Relaxed structures: R-3m BaTiF6(11-20) on P63/mmc BN(0001)

1 cell of BaTiF6(11-20) on 6 of BN(0001), with [1-10-1] along [11-20]; the film is strained by +4.6% and +2.2% in the plane and −1.7% along its normal. The learned potential PET-MAD placed the film on the substrate, for up to three pairs of terminations. DFT then relaxed up to 6 Å on each side of the interface, with the rest of the substrate held and the rest of the film rigid, and the same atoms of each slab alone.

The interface (36 B, 5 Ba, 30 F, 36 N and 5 Ti atoms), relaxed in r2SCAN+rVV10:
112
Lattice="-5.0046 0 0 1.2511 -6.5011 0 0 0 50.4" pbc="T T F"
N -2.486 -5.779 7.067
N 0.017 -5.779 7.067
B -3.737 -5.056 7.067
B -1.234 -5.056 7.067
N -3.737 -3.611 7.067
N -1.235 -3.611 7.067
B -2.486 -2.889 7.067
B 0.017 -2.889 7.067
N -2.486 -1.444 7.067
N 0.016 -1.444 7.067
B -3.737 -0.722 7.067
B -1.235 -0.722 7.067
B -2.512 -5.788 10.39
B -0.01 -5.788 10.39
N -3.763 -5.066 10.39
N -1.261 -5.066 10.39
B -3.763 -3.621 10.39
B -1.261 -3.621 10.39
N -2.512 -2.898 10.39
N -0.01 -2.898 10.39
B -2.512 -1.454 10.39
B -0.01 -1.454 10.39
N -3.763 -0.732 10.39
N -1.261 -0.732 10.39
N -2.502 -5.779 13.759
N 0 -5.779 13.759
B -3.753 -5.056 13.759
B -1.251 -5.056 13.759
N -3.753 -3.612 13.759
N -1.251 -3.612 13.759
B -2.502 -2.889 13.759
B 0 -2.889 13.759
N -2.502 -1.445 13.759
N 0 -1.445 13.759
B -3.753 -0.722 13.759
B -1.251 -0.722 13.759
B -2.502 -5.779 16.994
B 0 -5.779 16.994
N -3.753 -5.056 16.994
N -1.251 -5.056 16.994
B -3.753 -3.612 16.994
B -1.251 -3.612 16.994
N -2.502 -2.889 16.994
N 0 -2.889 16.994
B -2.502 -1.445 16.994
B 0 -1.445 16.994
N -3.753 -0.722 16.994
N -1.251 -0.722 16.994
N -2.502 -5.765 20.299
N 0 -5.765 20.299
B -3.753 -5.043 20.301
B -1.251 -5.043 20.3
N -3.753 -3.598 20.302
N -1.251 -3.598 20.302
B -2.502 -2.876 20.3
B 0 -2.876 20.3
N -2.502 -1.431 20.298
N 0 -1.431 20.298
B -3.753 -0.709 20.3
B -1.251 -0.709 20.299
B -2.522 -5.755 23.59
B -0.018 -5.754 23.604
N -3.771 -5.028 23.592
N -1.27 -5.03 23.621
B -3.771 -3.586 23.606
B -1.27 -3.586 23.626
N -2.521 -2.863 23.626
N -0.018 -2.862 23.64
B -2.523 -1.414 23.601
B -0.019 -1.413 23.599
N -3.774 -0.695 23.561
N -1.271 -0.696 23.585
F 0.612 -6.026 26.344
F -2.945 -1.214 26.333
F -1.484 -5.219 27.478
F -0.864 -2.017 27.484
Ti -1.8 -0.367 27.502
Ba -3.679 -3.616 27.656
F 0.599 -6.204 28.867
F -2.957 -1.035 28.859
F -2.412 -4.22 29.912
F 0.048 -3.019 29.911
Ba -4.309 -0.369 31.145
F -0.473 -5.347 31.195
Ti -1.181 -3.621 31.209
F -1.893 -1.895 31.197
F -2.392 -4.215 32.494
F 0.032 -3.027 32.492
F 0.651 -6.273 33.495
F -3.021 -0.959 33.497
F -1.268 -5.15 34.805
Ba -3.684 -3.618 34.799
F -1.097 -2.087 34.795
Ti -1.808 -0.368 34.8
F 0.658 -6.278 36.102
F -3.018 -0.965 36.104
F -2.395 -4.21 37.107
F 0.026 -3.022 37.105
F -0.472 -5.338 38.406
Ti -1.182 -3.619 38.41
F -1.893 -1.899 38.415
Ba -4.309 -0.367 38.41
F -2.412 -4.227 39.684
F 0.052 -3.015 39.683
F 0.602 -6.201 40.762
F -2.966 -1.022 40.756
Ba -3.681 -3.614 41.935
F -1.493 -5.213 42.123
F -0.875 -2.022 42.114
Ti -1.808 -0.365 42.13
F 0.566 -6.026 43.311
F -2.937 -1.215 43.304

The strained slab of R-3m BaTiF6(11-20) alone (5 Ba, 30 F and 5 Ti atoms), relaxed in r2SCAN+rVV10:
40
Lattice="-5.0046 0 0 1.2511 -6.5011 0 0 0 30.24" pbc="T T F"
F 0.551 -6 6.608
F -2.942 -1.226 6.609
F -1.524 -5.228 7.814
F -0.865 -2.006 7.803
Ti -1.818 -0.365 7.777
Ba -3.692 -3.612 8.025
F 0.588 -6.19 9.15
F -2.969 -1.049 9.151
F -2.425 -4.23 10.261
F 0.03 -2.999 10.255
Ba -4.323 -0.365 11.449
F -0.472 -5.337 11.522
F -1.915 -1.894 11.529
Ti -1.194 -3.616 11.555
F -2.404 -4.211 12.834
F 0.02 -3.023 12.832
F 0.639 -6.268 13.835
F -3.033 -0.955 13.838
F -1.28 -5.146 15.145
Ba -3.695 -3.613 15.14
F -1.109 -2.083 15.136
Ti -1.82 -0.364 15.14
F 0.646 -6.274 16.442
F -3.03 -0.96 16.444
F -2.407 -4.205 17.448
F 0.014 -3.018 17.445
F -0.484 -5.334 18.746
Ti -1.194 -3.614 18.751
F -1.905 -1.895 18.755
Ba -4.321 -0.363 18.75
F -2.424 -4.223 20.024
F 0.04 -3.01 20.023
F 0.59 -6.196 21.102
F -2.978 -1.017 21.096
Ba -3.693 -3.61 22.276
F -1.505 -5.209 22.463
F -0.887 -2.017 22.454
Ti -1.82 -0.361 22.47
F -2.949 -1.21 23.644
F 0.554 -6.021 23.652
